Relaxed structures: Cmc21 Zn2PN3(100) on P21/c TaON(100)

1 cell of Zn2PN3(100) on 1 of TaON(100), with [001] along [010]; the film is strained by +2.3% and −4.9% in the plane and +1.5% along its normal. The learned potential PET-MAD placed the film on the substrate, for up to three pairs of terminations. DFT then relaxed up to 6 Å on each side of the interface, with the rest of the substrate held and the rest of the film rigid, and the same atoms of each slab alone.

The interface (40 N, 16 O, 8 P, 16 Ta and 16 Zn atoms), relaxed in r2SCAN+rVV10:
96
Lattice="5.0313 0 0 0 5.1739 0 0 0 50.4" pbc="T T F"
O 1.169 0.209 6.632
O 1.349 2.797 6.632
Ta 2.158 1.401 7.774
Ta 0.357 3.987 7.777
N 3.767 0.172 8.365
N 3.779 2.757 8.367
N 1.295 0.059 9.119
N 1.22 2.645 9.12
Ta 4.754 1.399 9.734
Ta 2.793 3.986 9.732
O 3.395 2.288 10.86
O 4.152 4.875 10.859
O 0.858 1.373 11.513
O 1.659 3.96 11.511
Ta 2.291 2.242 12.616
Ta 0.225 4.829 12.616
N 3.742 0.995 13.348
N 3.805 3.582 13.348
N 1.29 0.886 13.907
N 1.226 3.473 13.907
Ta 4.807 2.226 14.638
Ta 2.74 4.813 14.638
O 4.168 0.496 15.762
O 3.379 3.083 15.762
O 0.864 2.208 16.38
O 1.652 4.795 16.38
Ta 0.225 0.478 17.504
Ta 2.291 3.065 17.504
N 3.742 1.818 18.236
N 3.805 4.405 18.236
N 1.29 1.709 18.795
N 1.226 4.296 18.795
Ta 2.74 0.463 19.526
Ta 4.807 3.049 19.526
O 4.178 1.311 20.639
O 3.365 3.897 20.633
O 1.644 0.45 21.28
O 0.865 3.033 21.279
Ta 0.229 1.307 22.401
Ta 2.287 3.889 22.39
N 3.798 0.038 23.044
N 3.746 2.638 23.043
N 1.347 2.547 23.725
N 1.175 5.127 23.717
Ta 2.786 1.23 24.405
Ta 4.771 3.841 24.369
O 4.412 1.888 25.208
O 3.171 4.578 25.28
N 2.351 1.671 26.745
Zn 0.425 1.864 26.795
N 0.028 3.79 26.783
Zn 2.964 3.536 26.854
N 4.537 0.811 28.219
P 2.82 0.993 28.153
P 0.338 4.501 28.167
N 2.058 4.688 28.258
N 2.395 1.773 29.501
N 4.921 3.76 29.53
Zn 0.415 1.888 29.761
Zn 2.949 3.632 29.787
Zn 2.919 1.061 31.307
Zn 0.406 4.476 31.322
N 4.908 1.185 31.538
N 2.394 4.352 31.541
P 0.308 1.922 32.9
N 2.035 2.109 32.898
N 4.552 3.425 32.901
P 2.823 3.612 32.899
N 4.916 1.181 34.258
N 2.398 4.353 34.256
Zn 2.925 1.058 34.47
Zn 0.406 4.475 34.471
Zn 0.407 1.892 36.049
Zn 2.922 3.643 36.049
N 2.401 1.765 36.262
N 4.913 3.769 36.264
N 4.552 0.838 37.622
P 2.823 1.025 37.62
P 0.308 4.509 37.621
N 2.035 4.696 37.62
N 2.398 1.766 38.978
N 4.916 3.768 38.98
Zn 0.406 1.89 39.202
Zn 2.924 3.643 39.201
Zn 2.928 1.05 40.749
Zn 0.414 4.486 40.749
N 4.918 1.197 40.989
N 2.406 4.337 40.989
N 4.564 3.429 42.349
P 0.307 1.922 42.372
N 2.047 2.105 42.35
P 2.823 3.611 42.373
Zn 3.033 0.95 43.693
N 2.411 4.316 43.75
Zn 0.515 4.585 43.693
N 4.926 1.22 43.751

The strained slab of Cmc21 Zn2PN3(100) alone (24 N, 8 P and 16 Zn atoms), relaxed in r2SCAN+rVV10:
48
Lattice="5.0313 0 0 0 5.1739 0 0 0 30.24" pbc="T T F"
N 2.395 1.728 6.626
N 4.911 3.811 6.626
Zn 0.494 1.996 6.677
Zn 3.01 3.543 6.677
N 4.542 0.846 8.034
P 2.805 1.021 8.003
P 0.289 4.518 8.003
N 2.026 4.693 8.034
N 2.39 1.748 9.392
N 4.906 3.792 9.393
Zn 0.402 1.905 9.624
Zn 2.918 3.634 9.623
Zn 2.913 1.055 11.182
Zn 0.398 4.484 11.183
N 4.902 1.192 11.397
N 2.388 4.347 11.396
P 0.302 1.924 12.759
N 2.029 2.112 12.758
N 4.546 3.428 12.76
P 2.817 3.614 12.758
N 4.91 1.183 14.118
N 2.392 4.355 14.116
Zn 2.919 1.061 14.33
Zn 0.399 4.478 14.331
Zn 0.401 1.895 15.909
Zn 2.916 3.646 15.908
N 2.394 1.768 16.121
N 4.907 3.771 16.124
N 4.546 0.841 17.482
P 2.817 1.028 17.48
P 0.302 4.511 17.481
N 2.029 4.699 17.48
N 2.392 1.768 18.838
N 4.91 3.77 18.84
Zn 0.4 1.893 19.061
Zn 2.917 3.646 19.06
Zn 2.922 1.052 20.609
Zn 0.408 4.488 20.609
N 4.912 1.199 20.848
N 2.4 4.34 20.848
P 0.301 1.924 22.232
N 2.041 2.107 22.21
N 4.558 3.431 22.209
P 2.817 3.614 22.233
Zn 3.026 0.953 23.553
N 4.92 1.222 23.611
N 2.405 4.319 23.61
Zn 0.509 4.587 23.553
